Relaxed structures: Pb(001) on HfO2(110) (polar orthorhombic hafnia structure)

The metal film is strained to fit the substrate, and the learned potential PET-MAD placed it. DFT then relaxed the substrate's upper half and the film's two nearest planes, with the rest of the film rigid.

The interface (24 Hf, 48 O and 24 Pb atoms), relaxed in r2SCAN+rVV10:
96
Lattice="0 5.0449 0 -14.4965 0 0 0 0 30.6126" pbc="T T F"
O -9.702 1.201 5.5
O -2.454 1.201 5.5
O -14.096 3.395 5.515
O -6.848 3.395 5.515
O -9.609 3.814 5.671
O -2.361 3.814 5.671
Hf -11.287 0.007 5.947
Hf -4.039 0.007 5.947
O -13.192 0.827 6.04
O -5.944 0.827 6.04
Hf -7.954 4.971 5.973
Hf -0.706 4.971 5.973
O -11.689 3.233 6.796
O -4.441 3.233 6.796
Hf -13.534 2.542 7.247
Hf -9.733 2.509 7.228
Hf -6.286 2.542 7.247
Hf -2.484 2.509 7.228
O -8.044 1.267 7.596
O -0.796 1.267 7.596
O -10.879 0.718 7.706
O -3.631 0.718 7.706
O -8.005 3.81 7.702
O -0.757 3.81 7.702
O -13.146 1.255 9.059
O -5.897 1.255 9.059
O -10.331 3.217 9.101
O -3.083 3.217 9.101
O -13.059 3.787 9.154
O -5.811 3.787 9.154
Hf -7.611 0.016 9.394
Hf -0.362 0.016 9.394
Hf -11.4 5.023 9.566
Hf -4.152 5.023 9.566
O -9.432 0.693 9.977
O -2.184 0.693 9.977
O -7.923 3.213 10.41
O -0.683 3.223 10.424
Hf -13.223 2.511 10.836
Hf -5.975 2.508 10.836
Hf -9.752 2.536 10.984
Hf -2.499 2.521 11.005
O -11.57 1.261 11.228
O -4.322 1.252 11.234
O -14.292 0.705 11.289
O -7.031 0.702 11.282
O -11.47 3.78 11.314
O -4.205 3.769 11.324
O -9.397 1.28 12.669
O -2.164 1.261 12.706
O -13.728 3.245 12.697
O -6.47 3.254 12.699
O -9.309 3.788 12.735
O -2.065 3.763 12.807
Hf -11.095 0 13.077
Hf -7.633 5.024 13.131
Hf -3.851 5.03 13.079
Hf -0.389 5.014 13.137
O -12.907 0.689 13.637
O -5.658 0.698 13.649
O -11.401 3.274 14.194
O -4.175 3.282 14.29
Hf -9.429 2.478 14.393
Hf -13.317 2.5 14.506
Hf -6.103 2.507 14.52
Hf -2.189 2.461 14.483
O -7.783 1.288 14.675
O -0.52 1.286 14.691
O -7.76 3.735 14.843
O -3.234 0.743 14.906
O -10.437 0.76 14.894
O -0.432 3.734 14.89
Pb -4.324 0.132 16.976
Pb -9.541 5.011 17.081
Pb -14.284 0.016 17.264
Pb -11.869 2.638 17.461
Pb -6.721 2.558 17.677
Pb -2.212 2.674 17.704
Pb -11.798 0.037 19.7
Pb -6.937 0.022 19.742
Pb -9.346 2.467 19.716
Pb -2.178 0.078 19.807
Pb -14.189 2.539 19.795
Pb -4.545 2.544 19.971
Pb -14.244 0.043 22.434
Pb -9.412 0.043 22.434
Pb -4.58 0.043 22.434
Pb -11.828 2.565 22.434
Pb -6.996 2.565 22.434
Pb -2.163 2.565 22.434
Pb -11.828 0.043 24.911
Pb -6.996 0.043 24.911
Pb -2.163 0.043 24.911
Pb -14.244 2.565 24.911
Pb -9.412 2.565 24.911
Pb -4.58 2.565 24.911

The strained film alone (24 Pb atoms), relaxed in r2SCAN+rVV10:
24
Lattice="0 5.0449 0 -14.4965 0 0 0 0 30.6126" pbc="T T F"
Pb -9.428 0.081 17.449
Pb -11.808 2.577 17.445
Pb -6.956 2.556 17.442
Pb -2.184 2.551 17.446
Pb -4.608 5.014 17.411
Pb -14.254 0.01 17.457
Pb -6.991 0.041 19.743
Pb -2.164 0.035 19.744
Pb -14.243 2.573 19.74
Pb -9.397 2.581 19.746
Pb -11.832 0.057 19.755
Pb -4.576 2.582 19.778
Pb -14.244 0.043 22.434
Pb -9.412 0.043 22.434
Pb -4.58 0.043 22.434
Pb -11.828 2.565 22.434
Pb -6.996 2.565 22.434
Pb -2.163 2.565 22.434
Pb -11.828 0.043 24.911
Pb -6.996 0.043 24.911
Pb -2.163 0.043 24.911
Pb -14.244 2.565 24.911
Pb -9.412 2.565 24.911
Pb -4.58 2.565 24.911

The substrate's slab alone (24 Hf and 48 O atoms), relaxed in r2SCAN+rVV10:
72
Lattice="0 5.0449 0 -14.4965 0 0 0 0 30.6126" pbc="T T F"
O -9.702 1.201 5.5
O -2.454 1.201 5.5
O -14.096 3.395 5.515
O -6.848 3.395 5.515
O -9.609 3.814 5.672
O -2.361 3.814 5.672
Hf -11.287 0.007 5.947
Hf -4.039 0.007 5.947
O -13.192 0.827 6.04
O -5.944 0.827 6.04
Hf -7.954 4.971 5.973
Hf -0.706 4.971 5.973
O -11.689 3.233 6.796
O -4.441 3.233 6.796
Hf -13.534 2.542 7.247
Hf -9.733 2.509 7.228
Hf -6.286 2.542 7.247
Hf -2.484 2.509 7.228
O -8.044 1.267 7.596
O -0.796 1.267 7.596
O -10.879 0.718 7.706
O -3.631 0.718 7.706
O -8.005 3.81 7.702
O -0.757 3.81 7.702
O -13.146 1.255 9.059
O -5.897 1.255 9.059
O -10.331 3.217 9.101
O -3.083 3.217 9.101
O -13.059 3.787 9.154
O -5.811 3.787 9.154
Hf -7.611 0.016 9.394
Hf -0.362 0.016 9.394
Hf -11.4 5.023 9.566
Hf -4.152 5.023 9.566
O -9.432 0.693 9.977
O -2.184 0.693 9.977
O -7.925 3.215 10.413
O -0.677 3.215 10.413
Hf -13.213 2.501 10.815
Hf -5.964 2.501 10.815
Hf -9.755 2.54 10.987
Hf -2.507 2.54 10.987
O -11.555 1.265 11.227
O -4.307 1.265 11.227
O -14.283 0.695 11.28
O -7.035 0.695 11.28
O -11.469 3.778 11.321
O -4.221 3.778 11.321
O -9.361 1.289 12.678
O -2.113 1.289 12.678
O -13.732 3.242 12.676
O -6.484 3.242 12.676
O -9.322 3.791 12.784
O -2.074 3.791 12.784
Hf -11.079 0.022 13.134
Hf -3.831 0.022 13.134
Hf -7.632 5.033 13.153
Hf -0.384 5.033 13.153
O -12.924 0.713 13.584
O -5.676 0.713 13.584
O -11.421 3.352 14.342
O -4.173 3.352 14.342
Hf -13.326 2.53 14.434
Hf -9.412 2.451 14.407
Hf -6.078 2.53 14.434
Hf -2.164 2.451 14.407
O -7.756 1.293 14.709
O -0.508 1.293 14.709
O -10.518 0.875 14.865
O -3.27 0.875 14.865
O -7.664 3.726 14.882
O -0.415 3.726 14.882

The strained film alone (24 Pb atoms), relaxed in r2SCAN+rVV10:
24
Lattice="0 5.0449 0 -14.4965 0 0 0 0 30.6126" pbc="T T F"
Pb -14.215 0.858 16.984
Pb -9.383 0.858 16.984
Pb -4.551 0.858 16.984
Pb -11.799 3.381 16.984
Pb -6.967 3.381 16.984
Pb -2.134 3.381 16.984
Pb -11.799 0.859 19.3
Pb -6.966 0.859 19.3
Pb -2.134 0.859 19.3
Pb -14.215 3.381 19.3
Pb -9.382 3.381 19.3
Pb -4.55 3.381 19.3
Pb -14.214 0.861 21.996
Pb -9.382 0.861 21.996
Pb -4.55 0.861 21.996
Pb -11.798 3.383 21.996
Pb -6.966 3.383 21.996
Pb -2.134 3.383 21.996
Pb -11.798 0.861 24.473
Pb -6.966 0.861 24.473
Pb -2.134 0.861 24.473
Pb -14.214 3.383 24.473
Pb -9.382 3.383 24.473
Pb -4.55 3.383 24.473
